Relaxed structures: Cmcm Pd3Te2(010) on I4/mmm Sr3Ti2O7(001)

1 cell of Pd3Te2(010) on 2 of Sr3Ti2O7(001), with [100] along [010]; the film is strained by +0.5% and −2.2% in the plane and +1.0% along its normal. The learned potential PET-MAD placed the film on the substrate, for up to three pairs of terminations. DFT then relaxed up to 6 Å on each side of the interface, with the rest of the substrate held and the rest of the film rigid, and the same atoms of each slab alone.

The interface (28 O, 12 Pd, 12 Sr, 8 Te and 8 Ti atoms), relaxed in r2SCAN+rVV10:
68
Lattice="3.896 0 0 0 7.7921 0 0 0 44.8" pbc="T T F"
O 3.892 3.893 6.853
O 3.892 7.789 6.853
Sr 1.956 1.951 7.053
Sr 1.956 5.848 7.053
Ti 0.005 0.002 8.762
O 3.895 1.946 8.801
Ti 0.005 3.898 8.762
O 1.947 3.894 8.801
O 3.895 5.842 8.801
O 1.947 7.79 8.801
Sr 1.953 1.949 10.784
O 3.894 3.894 10.769
Sr 1.953 5.845 10.784
O 3.894 7.79 10.769
Ti 0 0 12.738
O 1.948 0 12.709
O 0 1.948 12.709
Ti 0 3.896 12.738
O 1.948 3.896 12.709
O 0 5.844 12.709
Sr 1.948 1.948 14.507
Sr 1.948 5.844 14.507
O 0 0 14.695
O 0 3.896 14.695
O 1.948 1.948 16.982
O 1.948 5.844 16.982
Sr 0 0 17.17
Sr 0 3.896 17.17
Ti 1.948 1.948 18.939
Ti 1.948 5.844 18.939
O 1.948 0 18.968
O 0 1.948 18.968
O 1.948 3.896 18.968
O 0 5.844 18.968
Sr 3.894 0.001 20.918
O 1.949 1.943 20.913
Sr 3.894 3.897 20.912
O 1.949 5.849 20.913
O 1.948 0 22.874
O 0 1.941 22.868
Ti 1.943 1.942 22.889
O 1.947 3.896 22.855
O 0 5.851 22.867
Ti 1.944 5.855 22.889
Sr 3.889 3.898 24.628
Sr 3.89 0.002 24.735
O 1.951 1.945 24.815
O 1.951 5.847 24.814
Pd 1.929 2.499 27.021
Pd 1.929 5.301 27.021
Te 1.923 0.004 27.924
Te 3.879 3.9 28.178
Pd 3.873 1.423 29.22
Pd 3.873 6.377 29.22
Pd 3.875 3.9 30.87
Te 1.928 1.934 31.307
Te 1.925 5.867 31.307
Pd 3.874 0.005 31.765
Pd 3.877 2.473 33.356
Pd 3.869 5.33 33.355
Te 3.871 0.004 34.437
Te 1.926 3.902 34.562
Pd 1.921 1.459 35.663
Pd 1.925 6.344 35.668
Pd 1.931 3.902 37.204
Te 3.881 1.943 37.77
Te 3.878 5.86 37.781
Pd 1.931 0.006 37.974

The strained slab of Cmcm Pd3Te2(010) alone (12 Pd and 8 Te atoms), relaxed in r2SCAN+rVV10:
20
Lattice="3.896 0 0 0 7.7921 0 0 0 24" pbc="T T F"
Pd 1.925 2.498 6.633
Pd 1.926 5.316 6.629
Te 1.917 0.011 7.263
Te 3.874 3.908 7.523
Pd 3.866 1.42 8.633
Pd 3.867 6.396 8.632
Pd 3.878 3.907 10.222
Te 1.927 1.947 10.662
Te 1.928 5.867 10.662
Pd 3.877 0.011 11.143
Pd 3.87 2.477 12.724
Pd 3.862 5.334 12.723
Te 3.865 0.008 13.806
Te 1.919 3.906 13.93
Pd 1.914 1.464 15.031
Pd 1.918 6.348 15.036
Pd 1.924 3.906 16.573
Te 3.874 1.947 17.139
Te 3.871 5.864 17.149
Pd 1.924 0.01 17.343

The interface (28 O, 12 Pd, 12 Sr, 8 Te and 8 Ti atoms), relaxed in r2SCAN+rVV10:
68
Lattice="3.896 0 0 0 7.7921 0 0 0 44.8" pbc="T T F"
O 3.892 3.893 6.707
O 3.892 7.789 6.707
Sr 1.956 1.951 6.908
Sr 1.956 5.848 6.908
Ti 0.005 0.002 8.616
Ti 0.005 3.898 8.616
O 3.895 1.946 8.656
O 1.947 3.894 8.656
O 3.895 5.842 8.656
O 1.947 7.79 8.656
Sr 1.953 1.949 10.639
O 3.894 3.894 10.624
Sr 1.953 5.845 10.639
O 3.894 7.79 10.624
Ti 0 0 12.593
O 1.948 0 12.564
O 0 1.948 12.564
Ti 0 3.896 12.593
O 1.948 3.896 12.564
O 0 5.844 12.564
Sr 1.948 1.948 14.361
Sr 1.948 5.844 14.361
O 0 0 14.55
O 0 3.896 14.55
O 1.948 1.948 16.836
O 1.948 5.844 16.836
Sr 0 0 17.025
Sr 0 3.896 17.025
O 1.948 0 18.822
O 0 1.948 18.822
Ti 1.948 1.948 18.793
O 1.948 3.896 18.822
O 0 5.844 18.822
Ti 1.948 5.844 18.793
O 1.948 5.845 20.746
O 1.949 1.948 20.793
Sr 0.001 3.924 20.764
Sr 0 7.762 20.764
O 1.949 0.013 22.725
Ti 1.947 1.946 22.735
O 1.949 3.884 22.724
O 0.001 5.844 22.69
O 0.001 1.948 22.76
Ti 1.947 5.842 22.779
Sr 3.894 3.901 24.495
Sr 3.894 7.782 24.495
O 1.95 5.845 24.633
O 1.951 1.95 24.758
Pd 1.957 1.955 27.023
Te 0.009 0.012 27.771
Te 0.009 3.902 27.77
Pd 1.957 5.853 28.144
Pd 1.958 0.565 29.637
Pd 1.958 3.348 29.635
Te 1.95 5.853 30.82
Te 0.01 1.958 30.947
Pd 0.001 4.442 32.038
Pd 0 7.266 32.037
Pd 0.008 1.959 33.62
Te 1.955 0.026 34.101
Te 1.956 3.889 34.103
Pd 0.008 5.854 34.536
Pd 0.001 0.567 36.114
Pd 3.895 3.351 36.117
Te 0.007 5.855 37.208
Te 1.946 1.959 37.515
Pd 1.957 4.456 38.093
Pd 1.958 7.254 38.092

The strained slab of Cmcm Pd3Te2(010) alone (12 Pd and 8 Te atoms), relaxed in r2SCAN+rVV10:
20
Lattice="3.896 0 0 0 7.7921 0 0 0 24" pbc="T T F"
Te 0.372 0.001 6.72
Pd 2.378 1.956 6.693
Te 0.37 3.912 6.723
Pd 2.352 5.853 7.372
Pd 1.808 0.493 8.976
Pd 1.811 3.419 8.976
Te 2.009 5.852 10.035
Te 3.792 1.956 10.168
Pd 0.034 4.44 11.269
Pd 0.034 7.264 11.269
Pd 0.012 1.957 12.842
Te 1.96 0.024 13.323
Te 1.96 3.887 13.325
Pd 0.013 5.853 13.758
Pd 0.005 0.566 15.336
Pd 0.003 3.35 15.339
Te 0.012 5.853 16.43
Te 1.95 1.957 16.737
Pd 1.961 4.454 17.315
Pd 1.962 7.252 17.314

The interface (28 O, 12 Pd, 12 Sr, 8 Te and 8 Ti atoms), relaxed in r2SCAN+rVV10:
68
Lattice="3.896 0 0 0 7.7921 0 0 0 48" pbc="T T F"
O 3.892 3.893 7.151
O 3.892 7.789 7.151
Sr 1.956 1.951 7.351
Sr 1.956 5.848 7.351
Ti 0.005 0.002 9.06
O 3.895 1.946 9.1
Ti 0.005 3.898 9.06
O 1.947 3.894 9.1
O 3.895 5.842 9.1
O 1.947 7.79 9.1
Sr 1.953 1.949 11.082
O 3.894 3.894 11.068
Sr 1.953 5.845 11.082
O 3.894 7.79 11.068
Ti 0 0 13.037
O 1.948 0 13.008
O 0 1.948 13.008
Ti 0 3.896 13.037
O 1.948 3.896 13.008
O 0 5.844 13.008
Sr 1.948 1.948 14.805
Sr 1.948 5.844 14.805
O 0 0 14.994
O 0 3.896 14.994
O 1.948 1.948 17.28
O 1.948 5.844 17.28
Sr 0 0 17.469
Sr 0 3.896 17.469
Ti 1.948 1.948 19.237
Ti 1.948 5.844 19.237
O 1.948 0 19.266
O 0 1.948 19.266
O 1.948 3.896 19.266
O 0 5.844 19.266
Sr 3.895 0.004 21.206
O 1.947 1.947 21.208
Sr 3.895 3.889 21.206
O 1.946 5.843 21.22
Ti 1.946 1.945 23.214
O 3.894 1.946 23.165
O 1.945 3.896 23.175
Ti 1.946 5.841 23.209
O 3.893 5.842 23.187
O 1.945 7.788 23.174
Sr 3.892 0.015 24.947
Sr 3.892 3.872 24.944
O 1.946 1.946 25.116
O 1.944 5.844 25.138
Te 0.02 5.822 27.876
Pd 1.967 4.434 29.182
Pd 1.967 7.201 29.186
Pd 1.93 1.92 30.726
Te 3.894 0.037 30.99
Te 3.893 3.802 30.986
Pd 1.912 5.814 31.653
Pd 2.067 0.51 33.258
Pd 2.067 3.328 33.257
Te 2.059 5.815 34.272
Te 0.111 1.919 34.465
Pd 0.113 4.393 35.48
Pd 0.111 7.236 35.48
Pd 0.093 1.92 37.06
Te 2.044 3.932 37.736
Te 2.044 7.694 37.736
Pd 0.094 5.814 37.969
Pd 0.098 0.551 39.492
Pd 0.097 3.292 39.495
Te 2.047 1.919 40.845

The strained slab of Cmcm Pd3Te2(010) alone (12 Pd and 8 Te atoms), relaxed in r2SCAN+rVV10:
20
Lattice="3.896 0 0 0 7.7921 0 0 0 26.88" pbc="T T F"
Te 0.061 5.811 6.928
Pd 2.009 4.432 8.266
Pd 2.008 7.191 8.266
Pd 2.006 1.915 9.804
Te 0.059 0.028 10.05
Te 0.06 3.804 10.05
Pd 2.006 5.812 10.734
Pd 2.011 0.504 12.339
Pd 2.01 3.326 12.339
Te 2.009 5.811 13.346
Te 0.061 1.915 13.539
Pd 0.063 4.39 14.554
Pd 0.061 7.233 14.554
Pd 0.043 1.916 16.134
Te 1.993 3.929 16.809
Te 1.994 7.69 16.81
Pd 0.043 5.81 17.043
Pd 0.047 0.548 18.566
Pd 0.047 3.288 18.569
Te 1.996 1.915 19.919
